Relaxed crystal structures

Ba4O3F2 (C2/m), relaxed in r2SCAN:
{"group": "C2/m", "cell": {"a": 13.15, "b": 3.883, "c": 9.947, "beta": 123.82}, "sites": [["Ba", "4i", 0.2327, 0, 0.2943], ["Ba", "4i", 0.4109, 0, 0.1118], ["O", "2a", 0, 0, 0], ["O", "4i", 0.2096, 0, 0.8254], ["F", "4i", 0.3627, 0, 0.6179]]}

Ba3O(CO4) (C2/m), relaxed in r2SCAN:
{"group": "C2/m", "cell": {"a": 10.457, "b": 10.434, "c": 7.428, "beta": 135.89}, "sites": [["Ba", "4g", 0, 0.1843, 0], ["Ba", "4h", 0, 0.2136, 0.5], ["Ba", "4i", 0.3508, 0, 0.0701], ["C", "4i", 0.238, 0, 0.5037], ["O", "4e", 0.25, 0.25, 0], ["O", "4i", 0.0424, 0, 0.3185], ["O", "4i", 0.2887, 0, 0.3717], ["O", "8j", 0.1907, 0.3902, 0.3384]]}

Ba3O(CO4) (C2/c), relaxed in r2SCAN:
{"group": "C2/c", "cell": {"a": 12.385, "b": 7.621, "c": 7.184, "beta": 123.71}, "sites": [["Ba", "4e", 0, 0.6951, 0.25], ["Ba", "8f", 0.2207, 0.0651, 0.2867], ["C", "4e", 0, 0.2731, 0.25], ["O", "4c", 0.25, 0.25, 0], ["O", "8f", 0.0647, 0.1671, 0.4431], ["O", "8f", 0.0926, 0.3792, 0.2452]]}

Ba5SrO2(CO4)2 (C2), relaxed in r2SCAN:
{"group": "C2", "cell": {"a": 12.137, "b": 7.681, "c": 7.122, "beta": 123.63}, "sites": [["Ba", "2a", 0, 0.695, 0], ["Sr", "2b", 0, 0.3207, 0.5], ["Ba", "4c", 0.2167, 0.0678, 0.0317], ["Ba", "4c", 0.7829, 0.937, 0.4679], ["C", "2a", 0, 0.2819, 0], ["C", "2b", 0, 0.7183, 0.5], ["O", "4c", 0.2398, 0.2492, 0.742], ["O", "4c", 0.0586, 0.1764, 0.1951], ["O", "4c", 0.9356, 0.8235, 0.3054], ["O", "4c", 0.098, 0.3865, 1.0075], ["O", "4c", 0.9057, 0.6126, 0.5036]]}

Ba5CaSi2O10 (C2), relaxed in r2SCAN:
{"group": "C2", "cell": {"a": 12.422, "b": 7.906, "c": 7.241, "beta": 123.12}, "sites": [["Ba", "2a", 0, 0.705, 0], ["Ca", "2b", 0, 0.3155, 0.5], ["Ba", "4c", 0.2199, 0.0682, 0.026], ["Ba", "4c", 0.787, 0.9502, 0.478], ["Si", "2a", 0, 0.2924, 0], ["Si", "2b", 0, 0.7068, 0.5], ["O", "4c", 0.2277, 0.251, 0.7337], ["O", "4c", 0.0447, 0.1741, 0.2162], ["O", "4c", 0.9259, 0.824, 0.2784], ["O", "4c", 0.1187, 0.4122, 0.0441], ["O", "4c", 0.898, 0.5856, 0.5121]]}

Ba5SrO2(CO4)2 (P1), relaxed in r2SCAN:
{"group": "P1", "cell": {"a": 7.134, "b": 7.259, "c": 7.199, "alpha": 117.74, "beta": 118.4, "gamma": 61.72}, "sites": [["C", "1a", 0.25, 0.7269, 0.7269], ["C", "1a", 0.7466, 0.2648, 0.2595], ["O", "1a", 0.0091, 0.5128, 0.0001], ["O", "1a", 0.4889, -0.0095, 0.4779], ["O", "1a", 0.4439, 0.7624, 0.9061], ["O", "1a", 0.5682, 0.1977, 0.0794], ["O", "1a", 0.0572, 0.9022, 0.7702], ["O", "1a", 0.9539, 0.107, 0.2337], ["O", "1a", 0.2364, 0.5291, 0.7061], ["O", "1a", 0.7285, 0.4713, 0.2683], ["O", "1a", 0.2626, 0.7127, 0.5296], ["O", "1a", 0.7353, 0.2826, 0.46], ["Ba", "1a", 0.2611, 0.3001, 0.2892], ["Ba", "1a", 0.7349, 0.701, 0.6891], ["Sr", "1a", 0.2764, 0.7281, 0.1425], ["Ba", "1a", 0.7096, 0.2866, 0.8365], ["Ba", "1a", 0.2036, 0.1618, 0.6976], ["Ba", "1a", 0.7928, 0.8361, 0.2826]]}

Ba5SrSi2O10 (Fmm2), relaxed in r2SCAN:
{"group": "Fmm2", "cell": {"a": 10.259, "b": 11.198, "c": 10.19}, "sites": [["Sr", "4a", 0, 0, 0.4325], ["Ba", "4a", 0, 0, 0.0637], ["Ba", "8d", 0.3178, 0, 0.2442], ["Ba", "8b", 0.25, 0.25, -0.0079], ["Si", "8c", 0, 0.2499, 0.244], ["O", "8d", 0.2577, 0, -0.0065], ["O", "8c", 0, 0.3402, 0.3705], ["O", "8c", 0, 0.3359, 0.113], ["O", "16e", 0.1267, 0.161, 0.2471]]}

Ba5SrO2(CO4)2 (Pmc21), relaxed in r2SCAN:
{"group": "Pmc2_1", "cell": {"a": 10.819, "b": 7.069, "c": 7.371}, "sites": [["Sr", "2a", 0, 0.8656, 0.5], ["Ba", "2b", 0.5, 0.6435, 0.4548], ["Ba", "4c", 0.1866, 0.5347, 0.2067], ["Ba", "4c", 0.3069, -0.0358, 0.7601], ["C", "2a", 0, 0.7329, 0.9647], ["C", "2b", 0.5, 0.7712, 0.0042], ["O", "4c", 0.2379, 0.2426, -0.018], ["O", "4c", 0.1051, 0.8003, 0.8775], ["O", "2a", 0, 0.7985, 0.1488], ["O", "2a", 0, 0.531, 0.9639], ["O", "4c", 0.3939, 0.7017, 0.0909], ["O", "2b", 0.5, 0.71, 0.8203], ["O", "2b", 0.5, 0.9708, 0.0083]]}

Ba5SrO2(CO4)2 (P21), relaxed in r2SCAN:
{"group": "P2_1", "cell": {"a": 7.363, "b": 10.751, "c": 7.118, "beta": 90.54}, "sites": [["Ba", "2a", 0.5271, 0.2519, 0.1137], ["Ba", "2a", 0.0262, 0.25, 0.3951], ["Sr", "2a", 0.2183, 0.066, 0.7923], ["Ba", "2a", 0.22, 0.4398, 0.7898], ["Ba", "2a", 0.7208, 0.0572, 0.7164], ["Ba", "2a", 0.7211, 0.4387, 0.7115], ["C", "2a", 0.9803, 0.2519, 0.9807], ["C", "2a", 0.4706, 0.2455, 0.5334], ["O", "2a", 0.8805, 0.1524, 0.0528], ["O", "2a", 0.907, 0.3656, 0.0417], ["O", "2a", 0.3813, 0.1384, 0.4725], ["O", "2a", 0.3846, 0.3518, 0.4621], ["O", "2a", 0.1638, 0.2422, 0.042], ["O", "2a", 0.6539, 0.2435, 0.4709], ["O", "2a", 0.9785, 0.2464, 0.7816], ["O", "2a", 0.4691, 0.2485, 0.732], ["O", "2a", 0.0068, -0.0029, 0.5119], ["O", "2a", 0.4894, -0.0016, 0.991]]}

Ba5SrO2(CO4)2 (P2/c), relaxed in r2SCAN:
{"group": "P2/c", "cell": {"a": 12.139, "b": 7.683, "c": 7.115, "beta": 123.58}, "sites": [["Sr", "2e", 0, 0.6819, 0.25], ["Ba", "2f", 0.5, 0.1925, 0.25], ["Ba", "4g", 0.2136, 0.0657, 0.2816], ["Ba", "4g", 0.7206, 0.5655, 0.2828], ["C", "2e", 0, 0.2867, 0.25], ["C", "2f", 0.5, 0.7766, 0.25], ["O", "4g", 0.2391, 0.2469, 0.9924], ["O", "4g", 0.0589, 0.1815, 0.4456], ["O", "4g", 0.097, 0.3918, 0.256], ["O", "4g", 0.564, 0.6711, 0.4445], ["O", "4g", 0.5951, 0.8817, 0.2475]]}
